Relaxed surfaces of Ba5Ru2O10 (P63/mmc)

Miller indices refer to the conventional cell with roughly a = 6.0 Å, c = 18.0 Å. A slab's termination, or an adsorbate's site, needn't be the most stable one. Unless it was free, the lattice is the bulk crystal's, which may come from another functional.

A (0001) slab (20 Ba, 40 O and 8 Ru atoms), relaxed in r2SCAN with the first 42 atoms held:
68
Lattice="5.9721 0 0 0 10.3338 0 0 0 33.6913" pbc="T T F"
O 1.676 0.964 12.373
O 4.296 0.964 12.373
O 2.986 3.234 12.373
Ba 0 3.443 12.373
O 1.31 6.131 12.373
O 4.663 6.131 12.373
O 0 8.401 12.373
Ba 2.986 8.61 12.373
Ru 2.986 1.721 13.745
Ru 0 6.888 13.745
Ba 0 0 14.422
Ba 2.986 5.167 14.422
O 2.986 0.126 14.764
O 1.603 2.52 14.761
O 4.369 2.52 14.761
O 0 5.293 14.764
O 1.383 7.687 14.761
O 4.589 7.687 14.761
Ba 0 3.443 16.568
Ba 2.986 8.61 16.568
O 0 0 16.846
O 2.986 5.167 16.846
Ba 2.986 1.724 17.124
Ba 0 6.891 17.124
O 1.383 2.647 18.93
O 4.589 2.647 18.93
O 0 5.041 18.927
O 1.603 7.813 18.93
O 4.369 7.813 18.93
O 2.986 10.208 18.927
Ba 0 0 19.269
Ba 2.986 5.167 19.269
Ru 0 3.446 19.947
Ru 2.986 8.612 19.947
Ba 2.986 1.723 21.318
O 0 1.933 21.318
O 1.31 4.203 21.318
O 4.663 4.203 21.318
Ba 0 6.89 21.318
O 2.986 7.1 21.318
O 1.676 9.37 21.318
O 4.296 9.37 21.318
O 2.986 5.489 7.969
Ba 2.986 7.795 8.15
Ba 0 3.74 8.345
O 2.986 0.062 10.034
O 1.539 2.481 9.984
O 4.433 2.481 9.984
O 0 5.249 10.112
O 1.384 7.755 10.054
O 4.588 7.755 10.054
Ba 2.986 5.064 10.419
Ba 0 0.009 10.458
Ru 2.986 1.685 10.928
Ru 0 6.912 11.002
Ru 2.986 8.589 22.689
Ru 0 3.481 22.763
Ba 2.986 5.158 23.233
Ba 0 0.103 23.273
O 1.602 7.745 23.637
O 4.37 7.745 23.637
O 2.986 10.251 23.58
O 1.446 2.685 23.707
O 4.526 2.685 23.707
O 0 5.105 23.658
Ba 2.986 1.427 25.346
Ba 0 7.704 25.541
O 0 10.01 25.722

A (10-10) slab (20 Ba, 40 O and 8 Ru atoms), relaxed in r2SCAN with the first 26 atoms held:
68
Lattice="5.9721 0 0 0 17.8913 0 0 0 26.1342" pbc="T T F"
O 0 13.418 11.134
Ru 2.986 3.101 11.346
Ru 2.986 5.845 11.346
Ba 2.986 9.224 11.343
Ba 2.986 13.418 11.344
Ba 2.986 17.613 11.343
O 1.676 4.473 12.103
O 4.296 4.473 12.103
O 2.986 2.082 12.941
O 2.986 6.864 12.941
O 0 0 13.067
Ba 0 2.424 13.067
Ba 0 6.522 13.067
O 0 8.946 13.067
Ba 0 11.369 13.067
Ba 0 15.468 13.067
O 2.986 11.027 13.193
O 2.986 15.81 13.193
O 1.676 13.418 14.031
O 4.296 13.418 14.031
Ba 2.986 0.278 14.791
Ba 2.986 4.473 14.791
Ba 2.986 8.668 14.791
Ru 2.986 12.047 14.788
Ru 2.986 14.79 14.788
O 0 4.473 15
O 0 15.9 7.981
O 0 11.023 8.064
Ba 2.986 11.157 8.052
Ba 2.986 15.278 8.104
O 2.986 9.056 8.847
O 1.382 13.489 8.858
O 4.59 13.489 8.858
Ba 0 8.707 9.402
Ru 0 14.806 9.506
Ru 0 12.085 9.601
Ba 0 0.292 9.677
O 2.986 4.452 9.891
Ba 0 4.556 9.987
O 1.423 15.914 10.24
O 4.549 15.914 10.24
O 1.372 11.124 10.43
O 4.6 11.124 10.43
O 1.581 2.043 10.551
O 4.391 2.043 10.551
O 1.508 6.784 10.631
O 4.464 6.784 10.631
O 1.508 15.729 15.503
O 4.464 15.729 15.503
O 1.581 10.988 15.584
O 4.391 10.988 15.584
O 1.372 2.178 15.703
O 4.6 2.178 15.703
O 1.423 6.967 15.894
O 4.549 6.967 15.894
Ba 0 13.501 16.147
O 2.986 13.398 16.244
Ru 0 3.139 16.533
Ba 0 9.238 16.457
Ru 0 5.859 16.628
Ba 0 17.651 16.732
O 2.986 0.109 17.287
O 1.382 4.543 17.277
O 4.59 4.543 17.277
Ba 2.986 6.331 18.03
O 0 2.076 18.07
Ba 2.986 2.21 18.081
O 0 6.955 18.152
